Relaxed structures: amorphous In60Mg22Zn11Sn7 oxide

A learned potential made each cell by melting and quenching, and DFT then relaxed it at 0 K.

A cell of the glass, with its volume free (In26Mg9O59Sn3Zn5), relaxed in r2SCAN+rVV10:
102
Lattice="10.9373 0 0 0 10.9373 0 0 0 10.9373" pbc="T T T"
O 4.999 8.963 0.135
O 8.345 5.616 0.224
In 0.74 6.827 0.226
Mg 3.788 3.286 0.334
In 9.976 4.252 0.279
O 2.875 1.304 0.397
In 6.802 4.101 0.36
O 1.949 9.535 0.612
O 10.856 0.352 0.834
O 2.674 6.827 0.768
O 10.417 8.3 0.912
O 0.344 2.846 1.251
O 7.446 8.805 1.308
O 8.464 2.876 1.427
In 6.93 1.197 1.511
O 5.471 2.778 1.52
O 5.005 0.214 1.681
O 0.081 5.412 1.869
O 5.151 6.787 1.875
Mg 9.89 1.625 2.02
O 3.25 4.274 1.969
In 7.312 6.903 2.226
In 9.331 9.408 2.218
In 1.639 10.692 2.284
O 6.984 4.883 2.414
In 5.261 9.264 2.413
O 8.483 0.311 2.637
In 2.732 7.274 2.736
In 1.502 3.606 2.752
In 4.939 4.79 3.1
O 2.244 1.518 3.189
In 4.37 1.567 3.208
O 3.16 9.266 3.283
In 8.238 3.571 3.537
Mg 10.351 6.225 3.503
O 8.989 7.681 3.479
O 10.899 10.121 3.616
O 6.277 8.125 3.779
O 10.01 2.353 3.924
O 3.8 6.288 4.23
O 1.087 7.063 4.175
O 6.801 2.336 4.295
O 5.263 10.825 4.298
O 4.168 3.224 4.501
Mg 9.769 0.537 4.71
O 9.313 5.03 4.73
O 1.341 4.076 4.754
Zn 7.796 8.663 4.817
O 6.242 5.277 4.906
Mg 5.398 7.079 5.179
In 0.268 8.756 5.167
Mg 6.709 0.672 5.328
In 3.746 9.904 5.355
Mg 10.504 3.526 5.508
O 8.246 10.397 5.5
In 2.37 5.706 5.558
Mg 2.596 2.746 5.773
In 5.718 3.413 5.937
O 3.1 0.878 6.012
In 7.937 5.817 6.178
O 1.884 9.216 6.315
O 10.824 0.404 6.405
O 7.057 7.68 6.425
O 4.327 8.189 6.405
O 9.876 8.123 6.58
O 9.069 3.02 6.837
O 6.034 1.596 6.925
O 3.398 4.305 7.002
O 0.889 2.869 7.105
O 1.4 6.264 7.276
In 1.82 0.138 7.383
O 6.455 4.69 7.466
In 8.548 9.51 7.472
Sn 10.214 1.726 7.87
Mg 5.667 8.024 7.881
O 9.005 5.766 8.002
Zn 10.613 6.927 8.043
In 2.601 8.058 7.992
Zn 8.141 3.964 8.294
O 6.533 9.793 8.338
O 8.805 0.444 8.391
In 1.528 4.416 8.411
Zn 4.743 4.956 8.392
In 6.857 1.124 8.715
O 4.09 6.839 8.74
O 3.21 10.014 8.651
O 0.676 0.465 9.1
O 0.825 8.084 9.222
O 8.916 8.76 9.516
O 10.404 2.752 9.649
Zn 8.367 6.728 9.582
O 6.523 7.329 9.646
O 7.353 2.938 9.665
O 0.161 5.423 9.773
O 2.335 3.311 9.897
Sn 6.967 9.217 10.297
In 0.016 9.68 10.325
O 4.968 4.692 10.363
O 6.937 0.259 10.618
Sn 1.078 1.846 10.592
In 3.605 10.424 10.655
In 4.6 6.795 10.789

A cell of the glass, with its volume free (In26Mg10O59Sn3Zn4), relaxed in r2SCAN+rVV10:
102
Lattice="10.8698 0 0 0 10.8698 0 0 0 10.8698" pbc="T T T"
In 4.221 8.436 0.038
Sn 7.577 6.203 0.051
In 0.568 2.232 0.164
O 8.557 4.399 0.267
In 2.301 5.42 0.274
O 6.273 7.924 0.292
In 0.04 8.267 0.336
O 6.469 2.324 0.417
O 4.462 10.61 0.364
O 0.644 4.235 0.784
O 6.013 5.288 0.836
O 9.52 1.919 0.91
O 7.57 10.05 0.879
Zn 2.437 10.697 0.942
O 3.591 3.936 1.268
O 3.627 6.831 1.295
O 0.875 6.785 1.531
Zn 9.128 0.175 1.552
In 5.966 0.67 1.643
O 1.461 1.355 1.879
O 8.171 6.945 1.95
O 10.434 9.63 1.916
Mg 8.097 3.079 2.028
Sn 6.878 8.442 2.319
Mg 2.309 7.767 2.435
Mg 0.032 5.176 2.498
In 4.854 5.415 2.513
O 7.69 1.228 2.695
O 2.582 9.701 2.659
In 2.799 2.67 2.864
O 5.607 9.8 2.87
O 4.587 1.517 3.154
O 9.433 3.932 3.235
O 6.623 4.067 3.181
Mg 0.904 10.752 3.233
Zn 9.96 8.355 3.331
In 7.995 5.588 3.647
O 5.988 6.855 3.603
O 1.299 4.146 3.729
Mg 4.03 10.519 3.692
O 10.038 6.494 3.809
O 8.115 9.045 4.024
O 3.968 4.213 4.092
O 2.705 6.845 4.118
O 10.122 0.632 4.263
In 10.714 2.652 4.375
In 8.025 0.355 4.491
O 1.809 1.452 4.456
O 0.65 9.099 4.474
In 5.647 2.881 4.636
Sn 2.454 5.083 5.127
In 2.402 8.421 5.404
Zn 5.523 6.409 5.529
O 3.674 10.041 5.525
O 7.074 1.762 5.594
O 7.922 6.235 5.705
In 10.06 6.345 5.853
In 10.551 10.039 6.006
In 2.636 1.209 6.324
O 4.536 2.109 6.345
O 10.125 3.163 6.308
O 5.927 4.539 6.291
In 7.736 8.563 6.258
O 1.083 5.844 6.368
O 3.718 5.972 6.542
O 8.567 10.607 6.496
O 5.759 8.076 6.554
O 2.265 3.491 6.723
O 9.781 8.204 6.657
O 0.56 0.555 7.255
Mg 4.578 9.566 7.317
Mg 6.239 1.618 7.39
In 7.721 4.755 7.389
O 1.78 8.465 7.374
In 4.225 3.997 7.488
In 9.483 1.58 7.566
In 0.516 4.223 7.72
O 9.61 5.581 7.878
O 3.172 10.84 7.951
O 7.734 2.801 8.105
In 2.656 6.779 8.258
Mg 5.997 7.319 8.448
O 5.887 10.77 8.439
O 7.704 8.289 8.482
Mg 9.595 7.613 8.577
O 4.265 8.096 8.846
O 4.964 2.635 8.931
In 1.394 10.091 8.852
O 6.75 5.639 9.079
O 10.488 3.079 9.239
O 8.833 0.667 9.334
O 1.112 5.808 9.332
O 3.715 5.099 9.365
O 10.492 9.174 9.407
In 4.164 0.837 9.505
In 7.532 9.987 9.614
O 1.997 0.961 10.124
In 8.271 2.529 10.143
Mg 10.267 5.018 10.238
O 9.427 6.858 10.4
In 5.134 3.89 10.572
O 2.12 8.983 10.683

A cell of the glass, with its volume free (In24Mg9O56Sn3Zn5), relaxed in r2SCAN+rVV10:
97
Lattice="10.8886 0 0 0 10.8886 0 0 0 10.8886" pbc="T T T"
O 2.127 10.688 0.025
O 6.211 6.649 0.306
O 3.311 7.736 0.263
O 10.886 8.321 0.266
Mg 0.894 1.456 0.404
O 1.149 5.769 0.385
O 10.351 2.967 0.586
Sn 7.637 8.265 0.551
O 7.73 4.126 0.665
In 6.397 2.569 1.1
In 3.806 0.232 1.172
Zn 1.114 9.534 1.215
O 8.57 6.774 1.436
In 10.641 6.558 1.6
O 10.829 0.153 1.849
O 2.356 1.687 1.998
O 8.007 9.607 1.977
In 6.906 5.515 2.091
In 4.162 7.911 2.23
O 5.203 1.364 2.267
O 4.928 9.801 2.434
In 9.518 3.297 2.473
O 7.768 2.028 2.835
O 5.442 4.077 2.925
Zn 9.71 9.615 2.885
O 2.25 9.66 2.856
O 10.842 4.964 3.033
In 6.791 0.055 3.062
Mg 3.909 2.551 3.205
O 2.809 6.801 3.243
O 5.742 6.826 3.275
O 10.509 7.805 3.252
Sn 1.112 0.716 3.409
O 8.225 4.755 3.563
O 0.004 2.361 3.933
Mg 4.066 5.446 3.963
In 1.485 8.111 4.214
Zn 3.806 10.333 4.162
In 6.854 3.306 4.412
O 3.055 3.828 4.401
Mg 1.142 4.031 4.354
O 0.024 10.151 4.427
O 2.772 0.975 4.541
In 9.739 6.089 4.531
O 7.841 10.329 4.794
O 5.023 9.351 5.121
O 5.317 1.959 5.206
In 6.516 6.823 5.27
O 0.767 6.523 5.555
O 8.489 7.179 5.706
Mg 10.14 2.515 5.8
O 4.382 6.297 5.759
O 10.02 4.506 5.922
O 8.131 2.544 5.958
In 9.548 10.373 5.986
In 3.229 2.35 6.077
O 6.62 4.803 6.088
O 2.238 8.838 6.057
Zn 6.555 9.84 6.172
O 1.308 3.175 6.45
In 4.145 8.178 6.577
O 10.428 0.991 6.913
Zn 0.762 4.918 7.017
O 6.356 8.068 7.046
In 6.386 2.094 7.064
Mg 4.949 5.061 7.118
In 0.774 7.83 7.204
In 8.457 4.413 7.282
O 9.81 8.863 7.47
O 4.545 3.216 7.574
O 6.741 0.162 7.659
Mg 8.17 7.672 7.742
O 2.693 1.156 7.845
Mg 0.761 1.878 8.143
O 1.051 6.102 8.502
O 4.148 8.835 8.54
O 10.177 3.475 8.589
O 7.37 3.127 8.68
O 8.071 5.939 8.66
O 4.963 5.929 8.837
O 1.313 8.913 8.908
In 2.838 10.37 8.979
In 3.779 2.565 9.421
In 10.267 9.656 9.496
In 6.492 10.701 9.632
O 10.573 0.776 9.717
O 8.25 8.995 9.676
In 6.636 4.864 9.815
In 9.005 2.245 9.922
O 1.774 2.73 9.852
Sn 4.843 7.561 9.917
O 4.539 0.642 10.044
In 0.495 4.362 10.035
Mg 1.55 7.317 10.156
O 5.114 3.563 10.644
O 7.504 1.13 10.838
O 5.859 9.113 10.798

A cell of the glass, with its volume free (In26Mg9O59Sn3Zn5), relaxed in r2SCAN+rVV10:
102
Lattice="10.9233 0 0 0 10.9233 0 0 0 10.9233" pbc="T T T"
In 6.409 3.895 0.224
In 2.113 4.038 0.262
In 4.477 6.628 0.292
Sn 0.521 6.947 0.271
O 6.721 6.027 0.43
O 8.45 3.362 0.671
O 6.338 10.889 0.83
O 9.533 0.681 0.927
O 2.39 7.474 0.927
Mg 9.192 5.128 1.027
O 10.075 8.278 1.025
O 1.108 10.367 0.987
In 4.747 1.326 1.316
O 0.21 5.184 1.359
O 2.826 2.384 1.49
Zn 5.48 9.179 1.488
O 3.854 10.342 1.657
Mg 8 10.549 1.743
O 7.452 8.537 1.805
In 1.022 1.276 1.86
O 5.572 3.293 2.011
O 4.874 7.339 2.219
Mg 6.756 6.606 2.349
Mg 8.962 2.447 2.426
O 2.603 5.01 2.358
O 8.663 6.096 2.601
In 2.885 7.004 3.034
In 9.378 7.93 3.037
O 7.791 1.011 3.089
O 10.827 2.525 3.103
In 3.703 3.462 3.201
In 0.676 4.5 3.338
O 4.614 1.501 3.561
O 0.555 7.293 3.619
O 8.162 3.67 3.714
O 9.847 9.816 3.667
O 1.599 0.36 3.821
In 3.722 10.615 3.849
O 2.779 8.821 3.946
In 6.489 2.575 3.973
Mg 0.874 9.419 4.12
O 6.569 6.458 4.27
O 5.857 10.022 4.273
Zn 6.069 8.235 4.544
Mg 8.38 5.364 4.581
O 2.115 3.352 4.685
In 8.638 0.22 4.762
O 4.946 3.765 4.868
O 10.477 4.966 4.986
O 3.37 6.386 5.062
In 0.846 1.743 5.213
O 9.047 7.263 5.288
Sn 0.079 6.793 5.562
In 5.301 5.622 5.728
O 7.232 1.692 5.82
In 3.232 8.254 6.006
O 10.062 0.949 6.101
O 1.042 8.54 6.053
O 3.797 10.276 6.052
Mg 3.511 3.001 6.15
In 5.864 0.094 6.269
O 7.788 10.015 6.378
O 7.426 4.965 6.547
O 5.669 7.696 6.527
In 7.943 7.991 6.929
O 2.026 1.621 6.967
O 4.748 1.826 7.221
In 7.926 3.007 7.34
O 4.142 4.691 7.309
O 0.564 6.214 7.469
Mg 3.544 0.32 7.705
O 9.744 8.648 7.811
In 9.336 10.689 7.752
Mg 0.743 8.232 8.013
O 3.075 7.675 8.064
In 2.536 5.611 8.195
O 5.474 10.254 8.24
Zn 6.969 5.622 8.352
O 9.695 3.473 8.472
Zn 5.08 8.329 8.451
O 8.062 1.274 8.708
In 4.627 3.2 8.817
Zn 10.423 5.184 8.817
O 7.036 7.423 8.799
In 1.432 1.666 9.01
O 6.678 3.909 8.996
O 2.531 3.439 9.073
O 10.662 0.414 9.23
O 2.786 0.125 9.459
In 6.563 0.209 9.738
O 1.318 5.6 9.902
O 0.805 8.608 9.918
O 8.445 9.72 10.135
In 9.484 2.177 10.187
O 5.424 2.005 10.346
O 9.576 6.244 10.287
O 4.698 8.524 10.432
O 4.215 4.733 10.579
In 8.035 7.72 10.686
Sn 10.4 10.014 10.807
O 0.592 2.492 10.86
In 2.763 9.513 10.885

A cell of the glass, with its volume free (In26Mg10O59Sn3Zn4), relaxed in r2SCAN+rVV10:
102
Lattice="10.9673 0 0 0 10.9673 0 0 0 10.9673" pbc="T T T"
In 10.638 8.464 0.027
O 3.13 5.648 0.356
Mg 5.104 5.764 0.392
Mg 5.473 0.409 0.513
In 10.014 5.296 0.456
In 0.946 2.459 0.573
Mg 7.411 8.443 0.723
In 8.871 0.662 0.811
O 5.496 7.663 0.833
In 6.94 3.165 1.034
O 3.63 10.386 0.971
O 9.596 9.793 1.356
O 0.092 6.919 1.534
O 10.271 1.953 1.584
Mg 4.108 3.494 1.702
O 6.38 10.089 1.809
O 4.964 1.7 2.031
In 2.149 6.235 2.031
O 2.316 2.704 2.061
O 6.064 4.819 2.067
Sn 4.687 8.877 2.19
O 8.347 7.453 2.318
O 7.793 1.857 2.45
O 9.396 4.681 2.53
O 2.819 8.131 2.455
Zn 7.686 5.668 2.603
In 3.017 0.803 2.664
Mg 6.286 0.714 3.127
O 3.634 4.85 3.087
In 10.11 9.976 3.306
O 1.215 10.758 3.331
In 9.506 2.747 3.494
In 10.149 6.518 3.506
O 1.126 5.625 3.728
O 4.128 10.263 3.674
O 5.369 7.762 3.801
Zn 7.35 8.099 3.93
In 5.309 5.56 4.076
In 2.134 3.743 4.158
In 2.112 9.018 4.227
O 9.812 0.812 4.263
O 0.01 8.365 4.325
O 2.843 1.768 4.61
O 7.321 6.155 4.567
O 8.387 9.529 4.62
O 0.201 3.057 4.905
O 6.235 1.058 5.025
In 0.8 0.917 5.375
O 10.022 5.881 5.531
In 4.096 0.433 5.613
O 8.356 2.783 5.577
O 2.851 7.586 5.626
In 8.294 0.418 5.723
Zn 4.807 8.132 5.665
O 5.309 4.492 5.843
In 1.162 6.179 5.902
O 2.614 4.667 5.983
O 2.202 10.247 6
Zn 9.96 8.858 6.1
In 6.328 2.811 6.201
Mg 7.481 6.571 6.507
O 5.069 9.809 6.459
In 9.81 3.984 6.61
O 10.237 10.756 6.688
O 5.58 6.979 7.005
Mg 4.112 5.492 7.121
O 0.429 7.835 7.116
O 1.442 1.634 7.249
O 4.74 1.685 7.326
Mg 1.862 3.478 7.348
O 8.562 8.132 7.296
In 2.27 8.668 7.505
O 7.49 0.25 7.681
O 0.543 4.968 7.714
O 8.456 5.314 7.724
O 9.831 2.551 8.201
In 9.919 6.749 8.201
In 5.479 10.754 8.228
O 6.577 3.191 8.427
O 3.12 6.857 8.386
In 0.031 0.755 8.467
O 3.298 4.058 8.568
O 3.688 9.524 8.815
Mg 8.228 9.458 8.801
In 8.124 1.791 8.962
In 5.138 7.727 8.989
Sn 4.684 2.795 9.133
Mg 7.318 4.887 9.199
In 1.918 5.556 9.576
O 5.819 5.935 9.598
O 6.353 9.388 9.559
O 9.392 0.142 9.732
O 1.102 9.45 9.758
O 4.416 0.92 9.87
O 0.058 6.628 9.924
O 1.532 1.19 10.063
O 8.751 8.111 10.204
Sn 2.707 10.569 10.195
O 7.123 1.383 10.784
O 0.692 4.259 10.761
O 8.274 4.319 10.806
O 5.089 3.585 10.933

A cell of the glass, with its volume free (In26Mg9O59Sn3Zn5), relaxed in r2SCAN+rVV10:
102
Lattice="10.8607 0 0 0 10.8607 0 0 0 10.8607" pbc="T T T"
O 8.692 6.412 0.063
O 4.151 2.458 0.298
Mg 2.613 6.213 0.283
O 6.35 4.966 0.384
O 0.596 5.92 0.46
Mg 1.9 9.267 0.45
Sn 7.75 10.751 0.708
In 0.049 1.484 0.808
O 7.237 1.889 0.818
In 10.145 7.796 0.821
O 9.654 3.254 0.895
In 4.984 9.077 1.067
O 3.197 7.922 1.339
O 1.586 0.15 1.38
In 4.942 3.986 1.507
O 9.433 0.222 1.796
In 3.081 1.514 1.771
In 7.408 6.153 1.768
O 3.241 5.166 1.924
O 6.626 9.901 2.048
In 0.217 4.616 2.065
O 0.617 8.665 2.215
O 1.215 2.737 2.439
In 8.114 2.887 2.513
O 5.852 7.403 2.52
O 4.021 10.631 2.539
O 8.726 7.809 2.63
O 9.117 5.064 2.688
O 6.593 4.356 2.843
O 4.115 2.768 3.107
In 3.964 6.79 3.081
In 9.859 9.554 3.31
In 2.201 9.828 3.259
Mg 2.748 4.149 3.671
Mg 6.874 8.727 3.724
O 6.787 1.688 3.886
O 1.115 5.399 3.903
O 9.373 2.348 4.018
Mg 5.083 0.533 4.191
In 0.442 1.97 4.333
In 9.285 6.279 4.322
O 0.512 10.718 4.251
O 2.886 8.112 4.356
In 5.697 3.469 4.513
O 4.428 5.324 4.609
O 8.363 10.002 4.74
Zn 1.292 7.136 4.937
O 5.452 9.51 4.863
O 10.371 7.966 5.02
O 2.967 0.035 5.239
O 1.955 3.088 5.176
O 7.514 7.122 5.247
In 8.266 1.205 5.386
O 4.916 2.002 5.758
O 9.874 4.904 5.763
Mg 0.878 4.553 5.952
Sn 3.864 9.152 5.985
O 6.958 4.131 6.145
In 5.859 6.061 6.172
In 8.719 8.63 6.318
O 10.49 1.516 6.407
In 0.855 10.535 6.383
In 3.077 2.044 6.607
O 1.52 6.235 6.711
O 2.05 8.923 6.942
O 4.358 7.328 7.016
O 7.354 1.21 7.199
Mg 5.974 2.641 7.324
In 8.614 4.963 7.313
O 4.68 4.653 7.42
O 10.267 9.476 7.519
O 4.61 10.024 7.705
O 1.895 3.763 7.808
O 7.421 8.886 7.85
O 1.813 0.841 7.874
Sn 2.976 5.559 7.908
Zn 6.538 10.568 8.027
O 7.022 6.063 8.151
In 0.702 7.796 8.162
In 0.239 2.234 8.397
O 9.775 6.665 8.411
O 4.223 1.971 8.506
O 9.639 3.834 8.793
Zn 3.369 0.238 8.909
In 4.284 8.345 8.952
O 6.621 3.133 9.129
O 2.51 7.108 9.203
In 5.675 5.01 9.348
Zn 9.91 10.045 9.342
In 7.734 7.629 9.443
Mg 2.956 3.072 9.635
O 9.709 1.059 9.777
O 3.599 4.928 9.869
Mg 10.109 5.39 9.952
O 6.392 10.801 10.041
Zn 5.568 1.673 10.096
In 8.384 2.729 10.085
O 0.438 8.789 10.104
O 1.253 2.441 10.256
O 5.728 7.731 10.28
O 3.539 9.828 10.324
O 8.674 9.179 10.647
